Relaxed surfaces of SrMg9Ag3 (C2/m)

Miller indices refer to the conventional cell with roughly a = 5.7 Å, b = 14.4 Å, c = 7.7 Å, beta = 111.5°. A slab's termination, or an adsorbate's site, needn't be the most stable one. Unless it was free, the lattice is the bulk crystal's, which may come from another functional.

A (010) slab (6 Ag, 18 Mg and 2 Sr atoms), relaxed in RPBE with the first 13 atoms held:
26
Lattice="5.8069 0 0 -2.6259 7.1988 0 0 0 28.4396" pbc="T T F"
Mg -0.055 1.643 6.569
Mg 3.236 5.556 6.569
Mg 2.842 2.427 7.422
Mg 0.339 4.771 7.422
Ag 4.359 0.003 8.52
Ag -1.178 7.195 8.52
Mg 0.044 2.516 9.564
Mg 3.137 4.683 9.564
Mg 2.898 1.566 10.508
Mg 0.283 5.633 10.508
Sr 0 0 12.149
Mg -1.313 3.599 12.149
Ag 1.59 3.599 12.149
Mg 2.904 1.565 13.767
Mg 0.277 5.633 13.767
Mg 0.042 2.485 14.754
Mg 3.139 4.714 14.754
Ag 1.448 0.001 15.763
Ag 1.733 7.197 15.763
Mg 2.938 2.433 16.849
Mg 0.243 4.766 16.849
Mg 0.036 1.549 17.801
Mg 3.145 5.65 17.801
Ag -1.313 3.599 19.165
Sr 2.903 0 19.499
Mg 1.59 3.599 19.517

A (010) slab with H added as an adsorbate (12 Ag, 1 H, 36 Mg and 4 Sr atoms), relaxed in RPBE with the first 26 atoms held:
53
Lattice="3.181 7.1988 0 -8.4328 7.1988 0 0 0 28.4396" pbc="T T F"
Mg -0.055 1.643 6.569
Mg -2.571 5.556 6.569
Mg -2.681 8.842 6.569
Mg -5.197 12.754 6.569
Mg -5.468 4.771 7.422
Mg 0.339 4.771 7.422
Mg -5.591 9.626 7.422
Mg 0.216 9.626 7.422
Ag -6.985 7.195 8.52
Ag -4.074 7.202 8.52
Ag -1.178 7.195 8.52
Ag 1.733 7.202 8.52
Mg 0.044 2.516 9.564
Mg -2.67 4.683 9.564
Mg -2.582 9.715 9.564
Mg -5.296 11.882 9.564
Mg -5.524 5.633 10.508
Mg 0.283 5.633 10.508
Mg -5.535 8.765 10.508
Mg 0.272 8.765 10.508
Sr 0 0 12.149
Ag -4.216 3.599 12.149
Mg -1.313 3.599 12.149
Ag 1.59 3.599 12.149
Sr -2.626 7.199 12.149
Mg -3.939 10.798 12.149
Mg -5.527 5.619 13.77
Mg 0.279 5.645 13.763
Mg -5.531 8.752 13.763
Mg 0.275 8.779 13.77
Mg 0.065 2.504 14.753
Mg -2.651 4.717 14.785
Mg -2.601 9.681 14.785
Mg -5.316 11.894 14.753
Ag -6.99 7.174 15.738
Ag 1.739 7.223 15.738
Ag -4.069 7.184 15.759
Ag -1.183 7.214 15.759
Mg -5.569 4.764 16.859
Mg 0.236 4.813 16.864
Mg -5.488 9.585 16.864
Mg 0.317 9.633 16.859
Mg 0.041 1.543 17.775
Mg -5.292 12.855 17.775
Mg -2.667 5.687 17.858
Mg -2.585 8.711 17.858
H 0 0 19.161
Ag -1.323 3.597 19.151
Ag -3.929 10.8 19.151
Mg -4.216 3.599 19.542
Mg 1.59 3.599 19.487
Sr -5.803 7.147 19.525
Sr 0.551 7.251 19.525

A (010) slab with H added as an adsorbate (12 Ag, 1 H, 36 Mg and 4 Sr atoms), relaxed in RPBE with the first 26 atoms held:
53
Lattice="3.181 7.1988 0 -8.4328 7.1988 0 0 0 28.4396" pbc="T T F"
Mg -0.055 1.643 6.569
Mg -2.571 5.556 6.569
Mg -2.681 8.842 6.569
Mg -5.197 12.754 6.569
Mg -5.468 4.771 7.422
Mg 0.339 4.771 7.422
Mg -5.591 9.626 7.422
Mg 0.216 9.626 7.422
Ag -6.985 7.195 8.52
Ag -4.074 7.202 8.52
Ag -1.178 7.195 8.52
Ag 1.733 7.202 8.52
Mg 0.044 2.516 9.564
Mg -2.67 4.683 9.564
Mg -2.582 9.715 9.564
Mg -5.296 11.882 9.564
Mg -5.524 5.633 10.508
Mg 0.283 5.633 10.508
Mg -5.535 8.765 10.508
Mg 0.272 8.765 10.508
Sr 0 0 12.149
Ag -4.216 3.599 12.149
Mg -1.313 3.599 12.149
Ag 1.59 3.599 12.149
Sr -2.626 7.199 12.149
Mg -3.939 10.798 12.149
Mg -5.533 5.64 13.749
Mg 0.277 5.627 13.77
Mg -5.525 8.78 13.771
Mg 0.285 8.762 13.769
Mg 0.047 2.498 14.745
Mg -2.668 4.712 14.769
Mg -2.582 9.703 14.778
Mg -5.291 11.902 14.778
Ag -6.987 7.197 15.745
Ag -4.062 7.215 15.733
Ag -1.163 7.207 15.782
Ag 1.726 7.167 15.771
Mg -5.532 4.829 16.83
Mg 0.314 9.632 16.842
Mg 0.275 4.723 16.866
Mg -5.488 9.626 16.852
Mg 0.021 1.552 17.741
Mg -2.66 5.697 17.799
Mg -2.6 8.771 17.813
Mg -5.309 12.842 17.828
Ag -1.263 3.648 19.114
Ag -3.791 10.948 19.113
Mg -4.137 3.608 19.506
Sr 0.264 7.169 19.498
Sr -5.559 7.3 19.654
Mg -6.75 10.635 19.657
H -6.31 9.242 20.845

A (010) slab with H added as an adsorbate (12 Ag, 1 H, 36 Mg and 4 Sr atoms), relaxed in RPBE with the first 26 atoms held:
53
Lattice="3.181 7.1988 0 -8.4328 7.1988 0 0 0 28.4396" pbc="T T F"
Mg -0.055 1.643 6.569
Mg -2.571 5.556 6.569
Mg -2.681 8.842 6.569
Mg -5.197 12.754 6.569
Mg -5.468 4.771 7.422
Mg 0.339 4.771 7.422
Mg -5.591 9.626 7.422
Mg 0.216 9.626 7.422
Ag -6.985 7.195 8.52
Ag -4.074 7.202 8.52
Ag -1.178 7.195 8.52
Ag 1.733 7.202 8.52
Mg 0.044 2.516 9.564
Mg -2.67 4.683 9.564
Mg -2.582 9.715 9.564
Mg -5.296 11.882 9.564
Mg -5.524 5.633 10.508
Mg 0.283 5.633 10.508
Mg -5.535 8.765 10.508
Mg 0.272 8.765 10.508
Sr 0 0 12.149
Ag -4.216 3.599 12.149
Mg -1.313 3.599 12.149
Ag 1.59 3.599 12.149
Sr -2.626 7.199 12.149
Mg -3.939 10.798 12.149
Mg -5.529 5.634 13.773
Mg 0.271 5.624 13.792
Mg -5.53 8.763 13.773
Mg 0.284 8.773 13.792
Mg 0.049 2.497 14.754
Mg -2.675 4.702 14.754
Mg -2.568 9.684 14.78
Mg -5.31 11.913 14.78
Ag -6.986 7.201 15.772
Ag -4.072 7.196 15.772
Ag -1.171 7.205 15.775
Ag 1.726 7.193 15.775
Mg -2.814 2.466 16.886
Mg 0.188 4.733 16.886
Mg -5.573 4.773 16.857
Mg -5.486 9.625 16.857
Mg 0.021 1.563 17.798
Mg -2.647 5.636 17.798
Mg -2.568 8.741 17.823
Mg -5.31 12.855 17.823
Ag -3.939 10.798 19.173
Ag -1.313 3.599 19.307
Mg -4.189 3.603 19.526
Mg 1.563 3.595 19.526
Sr -5.529 7.199 19.495
Sr 0.278 7.199 19.532
H -1.313 3.599 21.029

A (010) slab with CO added as an adsorbate (12 Ag, 1 C, 36 Mg, 1 O and 4 Sr atoms), relaxed in RPBE with the first 26 atoms held:
54
Lattice="3.181 7.1988 0 -8.4328 7.1988 0 0 0 28.4396" pbc="T T F"
Mg -0.055 1.643 6.569
Mg -2.571 5.556 6.569
Mg -2.681 8.842 6.569
Mg -5.197 12.754 6.569
Mg -5.468 4.771 7.422
Mg 0.339 4.771 7.422
Mg -5.591 9.626 7.422
Mg 0.216 9.626 7.422
Ag -6.985 7.195 8.52
Ag -4.074 7.202 8.52
Ag -1.178 7.195 8.52
Ag 1.733 7.202 8.52
Mg 0.044 2.516 9.564
Mg -2.67 4.683 9.564
Mg -2.582 9.715 9.564
Mg -5.296 11.882 9.564
Mg -5.524 5.633 10.508
Mg 0.283 5.633 10.508
Mg -5.535 8.765 10.508
Mg 0.272 8.765 10.508
Sr 0 0 12.149
Ag -4.216 3.599 12.149
Mg -1.313 3.599 12.149
Ag 1.59 3.599 12.149
Sr -2.626 7.199 12.149
Mg -3.939 10.798 12.149
Mg -5.545 8.754 13.743
Mg -5.535 5.634 13.756
Mg 0.282 5.639 13.754
Mg 0.277 8.772 13.765
Mg 0.063 2.498 14.77
Mg -2.668 4.707 14.756
Mg -2.586 9.692 14.759
Mg -5.299 11.905 14.776
Ag -4.06 7.202 15.691
Ag -1.169 7.206 15.744
Ag 1.748 7.204 15.735
Ag -6.98 7.188 15.786
Mg 0.237 4.812 16.835
Mg -5.513 9.581 16.823
Mg 0.307 9.616 16.848
Mg -2.429 11.983 16.837
Mg -0.013 1.505 17.822
Mg -2.709 5.693 17.763
Mg -2.589 8.73 17.778
Mg -5.295 12.886 17.839
Ag -1.31 3.715 19.088
Ag -3.965 10.743 19.105
Mg -6.857 10.737 19.436
Mg -4.229 3.611 19.461
Sr -5.636 7.192 19.517
Sr 0.302 7.19 19.588
C 0.003 0.04 19.722
O 2.502 7.224 20.76

A (010) slab with CO added as an adsorbate (12 Ag, 1 C, 36 Mg, 1 O and 4 Sr atoms), relaxed in RPBE with the first 26 atoms held:
54
Lattice="3.181 7.1988 0 -8.4328 7.1988 0 0 0 28.4396" pbc="T T F"
Mg -0.055 1.643 6.569
Mg -2.571 5.556 6.569
Mg -2.681 8.842 6.569
Mg -5.197 12.754 6.569
Mg -5.468 4.771 7.422
Mg 0.339 4.771 7.422
Mg -5.591 9.626 7.422
Mg 0.216 9.626 7.422
Ag -6.985 7.195 8.52
Ag -4.074 7.202 8.52
Ag -1.178 7.195 8.52
Ag 1.733 7.202 8.52
Mg 0.044 2.516 9.564
Mg -2.67 4.683 9.564
Mg -2.582 9.715 9.564
Mg -5.296 11.882 9.564
Mg -5.524 5.633 10.508
Mg 0.283 5.633 10.508
Mg -5.535 8.765 10.508
Mg 0.272 8.765 10.508
Sr 0 0 12.149
Ag -4.216 3.599 12.149
Mg -1.313 3.599 12.149
Ag 1.59 3.599 12.149
Sr -2.626 7.199 12.149
Mg -3.939 10.798 12.149
Mg -5.516 5.604 13.787
Mg 0.258 5.662 13.772
Mg -5.51 8.735 13.754
Mg 0.273 8.797 13.795
Mg 0.092 2.568 14.667
Mg -5.338 11.861 14.684
Mg -2.65 4.724 14.827
Mg -2.606 9.672 14.835
Ag -7 7.178 15.685
Ag 1.709 7.206 15.735
Ag -4.076 7.174 15.813
Ag -1.202 7.214 15.8
Mg -5.429 9.588 16.825
Mg -5.544 4.811 16.898
Mg 0.171 4.838 16.888
Mg 0.226 9.627 16.887
Mg 0.067 1.669 17.518
Mg -5.324 12.732 17.59
Mg -2.612 8.692 17.949
Mg -2.655 5.654 17.952
Ag -3.955 10.852 19.132
Ag -1.391 3.476 19.212
Mg 1.565 3.562 19.496
Mg -1.083 10.806 19.578
Sr -6.072 7.242 19.676
Sr 0.946 7.426 19.734
C 0.255 1.813 19.841
O 0.054 0.759 20.604

A (010) slab with CO added as an adsorbate (12 Ag, 1 C, 36 Mg, 1 O and 4 Sr atoms), relaxed in RPBE with the first 26 atoms held:
54
Lattice="3.181 7.1988 0 -8.4328 7.1988 0 0 0 28.4396" pbc="T T F"
Mg -4.216 3.599 6.386
Mg 1.59 3.599 6.386
Sr -5.529 7.199 6.411
Sr 0.278 7.199 6.411
Ag -1.313 3.599 6.737
Ag -3.939 10.798 6.737
Mg 0.036 1.553 8.101
Mg -2.662 5.646 8.101
Mg -2.59 8.752 8.101
Mg -5.288 12.845 8.101
Mg -5.564 4.759 9.063
Mg 0.243 4.759 9.063
Mg -5.495 9.639 9.063
Mg 0.312 9.639 9.063
Ag -6.981 7.199 10.12
Ag -4.078 7.199 10.12
Ag -1.174 7.199 10.12
Ag 1.729 7.199 10.12
Mg 0.038 2.472 11.164
Mg -2.664 4.727 11.164
Mg -2.588 9.671 11.164
Mg -5.29 11.926 11.164
Mg -5.524 5.633 12.149
Mg 0.283 5.633 12.149
Mg -5.535 8.765 12.149
Mg 0.272 8.765 12.149
Ag -4.214 3.601 13.762
Mg -1.306 3.589 13.769
Ag 1.593 3.609 13.753
Sr -2.631 7.194 13.795
Mg -3.937 10.796 13.757
Sr -5.252 14.394 13.781
Mg -5.549 5.642 15.399
Mg 0.276 5.617 15.427
Mg 0.285 8.749 15.399
Mg -5.535 8.773 15.394
Mg -2.698 4.672 16.348
Mg 0.031 2.483 16.396
Mg -2.574 9.718 16.353
Mg -5.289 11.885 16.356
Ag -6.99 7.204 17.394
Ag -4.076 7.204 17.384
Ag -1.184 7.186 17.394
Ag 1.734 7.198 17.422
Mg -5.466 4.781 18.474
Mg 0.35 4.774 18.501
Mg -5.6 9.616 18.47
Mg 0.218 9.607 18.477
Mg -2.577 5.553 19.335
Mg -2.686 8.847 19.336
Mg -5.188 12.747 19.344
Mg -0.058 1.635 19.361
C 0.332 1.048 21.475
O -7.849 8.026 22.581

A (021) slab (6 Ag, 18 Mg and 2 Sr atoms), relaxed in RPBE with the first 13 atoms held:
26
Lattice="5.8069 0 0 0.2775 10.2812 0 0 0 24.2175" pbc="T T F"
Mg 5.842 7.486 6.444
Mg 5.812 2.986 6.52
Sr 2.922 5.252 6.454
Mg 3.017 8.851 6.571
Mg 2.909 1.686 6.685
Mg 5.758 0.122 7.866
Mg 5.801 5.166 8.791
Ag 1.452 2.62 9.094
Ag 4.355 2.62 9.094
Mg 1.59 7.761 9.094
Ag 4.494 7.761 9.094
Mg 2.909 0.075 9.396
Mg 2.941 5.096 10.128
Sr 5.799 0.024 11.601
Mg 2.908 2.289 11.644
Mg 5.803 3.614 11.597
Mg 3.168 8.031 11.643
Mg 0.215 6.665 11.662
Mg 3.096 5.214 13.324
Ag 1.411 2.514 14.042
Ag 1.672 7.73 14.036
Ag 4.625 7.728 14.035
Mg 3.146 10.229 13.969
Mg 4.387 2.568 14.406
Mg 0.248 5.208 14.554
Mg 0.282 10.092 15.066

A (021) slab with H added as an adsorbate (12 Ag, 1 H, 36 Mg and 4 Sr atoms), relaxed in RPBE with the first 26 atoms held:
53
Lattice="-11.6138 0 0 5.5294 -10.2812 0 0 0 24.2175" pbc="T T F"
Mg -5.79 -0.198 6.602
Mg 0.017 -0.198 6.602
Mg -5.82 -5.096 7.13
Mg -0.013 -5.096 7.13
Mg -1.682 -7.728 7.321
Mg 4.125 -7.728 7.321
Ag -10.202 -2.565 7.623
Ag -7.252 -2.568 7.625
Ag -4.395 -2.565 7.623
Ag -1.445 -2.568 7.625
Ag -4.659 -7.783 7.669
Ag 1.148 -7.783 7.669
Mg -8.733 -0.064 7.708
Mg -2.926 -0.064 7.708
Mg -8.781 -5.083 8.377
Mg -2.974 -5.083 8.377
Mg -5.845 -3.606 9.98
Mg -0.038 -3.606 9.98
Mg -8.705 -2.268 10.023
Mg -2.898 -2.268 10.023
Mg -3.187 -8.013 10.085
Mg 2.62 -8.013 10.085
Mg -6.047 -6.675 10.128
Mg -0.24 -6.675 10.128
Sr -5.807 0 10.054
Sr 0 0 10.054
Mg -3.085 -5.192 11.565
Mg 2.708 -5.2 11.574
Mg -3.154 -10.218 12.301
Mg 2.651 -10.207 12.306
Ag -4.606 -7.68 12.59
Ag -1.678 -7.692 12.591
Ag 1.182 -7.691 12.551
Ag 4.099 -7.665 12.638
Ag -7.355 -2.538 12.569
Mg -4.474 -2.542 12.626
Ag -1.555 -2.53 12.576
Mg 1.331 -2.541 12.62
Mg -6.056 -5.14 12.971
Mg -0.245 -5.141 12.962
Mg -6.109 -10.171 13.839
Mg -0.311 -10.169 13.838
Mg -3.118 -8.607 15.032
Mg 2.656 -8.599 15.014
Mg -5.999 -7.317 15.197
Mg -0.224 -7.274 15.206
Mg -8.853 -1.456 15.151
Mg -3.043 -1.429 15.152
Sr 2.646 -5.108 15.286
Sr -3.132 -5.038 15.268
Mg -6.042 -2.831 15.284
Mg -0.219 -2.834 15.283
H 1.586 -7.266 16.043
